Relaxed structures: PdNi2Sn4

Films of PdNi2Sn4 with (110) faces were cut to different thicknesses. Each has the bulk's composition, and bare surfaces. Indices refer to the conventional cell of the ordered crystal (C2/m). The in-plane lattice was held at the bulk's, and all atoms relaxed.

The (110) surface of PdNi2Sn4 (C2/m), 3.9 Å film, relaxed in r2SCAN:
7
Lattice="5.2646 0.0093 0 -1.5954 6.3779 0 0 0 16.2779" pbc="T T F"
Sn 1.972 6.203 6.716
Sn 3.76 3.429 7.253
Ni 1.01 3.902 7.363
Pd 0.002 1.339 8.139
Ni 2.663 5.163 8.915
Sn -0.086 5.636 9.025
Sn 1.702 2.862 9.562

The (110) surface of PdNi2Sn4 (C2/m), 3.9 Å film, relaxed in PBEsol:
7
Lattice="5.243 0 0 -1.6001 6.3346 0 0 0 16.2779" pbc="T T F"
Sn 3.238 0.094 6.882
Sn 3.796 3.435 7.132
Ni 1.012 3.901 7.452
Pd 0 1.329 8.139
Ni 2.631 5.092 8.826
Sn -0.153 5.557 9.146
Sn 2.005 2.564 9.396

The (110) surface of PdNi2Sn4 (C2/m), 11.6 Å film, relaxed in r2SCAN:
21
Lattice="5.2646 0.0093 0 -1.5954 6.3779 0 0 0 24.0426" pbc="T T F"
Sn 1.963 6.15 6.589
Sn 3.639 3.46 7.258
Ni 0.999 3.863 7.433
Pd -0.119 1.399 8.085
Sn -0.135 5.744 8.765
Ni 2.562 5.27 9.055
Sn 1.482 2.914 9.731
Sn 3.738 1.141 10.369
Ni 1.062 5.179 11.185
Sn 3.729 4.725 11.31
Pd 0.005 2.678 12.021
Sn 1.545 0.639 12.733
Ni 4.212 0.186 12.858
Sn 1.537 4.224 13.674
Sn 3.792 2.45 14.312
Ni 2.712 0.095 14.988
Sn -1.451 5.989 15.277
Pd 0.128 3.956 15.957
Ni 4.275 1.502 16.609
Sn 1.635 1.905 16.784
Sn 1.716 5.593 17.453

The (110) surface of PdNi2Sn4 (C2/m), 11.6 Å film, relaxed in PBEsol:
21
Lattice="5.243 0 0 -1.6001 6.3346 0 0 0 24.0426" pbc="T T F"
Sn 1.917 6.12 6.63
Sn 3.605 3.405 7.315
Ni 0.986 3.825 7.459
Pd -0.093 1.377 8.075
Sn -0.141 5.701 8.812
Ni 2.544 5.213 9.074
Sn 1.461 2.869 9.754
Sn 3.746 1.131 10.356
Ni 1.046 5.138 11.196
Sn 3.692 4.666 11.332
Pd 0 2.658 12.021
Sn 1.551 0.651 12.711
Ni 4.197 0.179 12.847
Sn 1.497 4.185 13.687
Sn 3.783 2.448 14.288
Ni 2.699 0.104 14.968
Sn -1.459 5.951 15.231
Pd 0.093 3.939 15.968
Ni 4.257 1.492 16.583
Sn 1.638 1.912 16.727
Sn 1.726 5.531 17.413
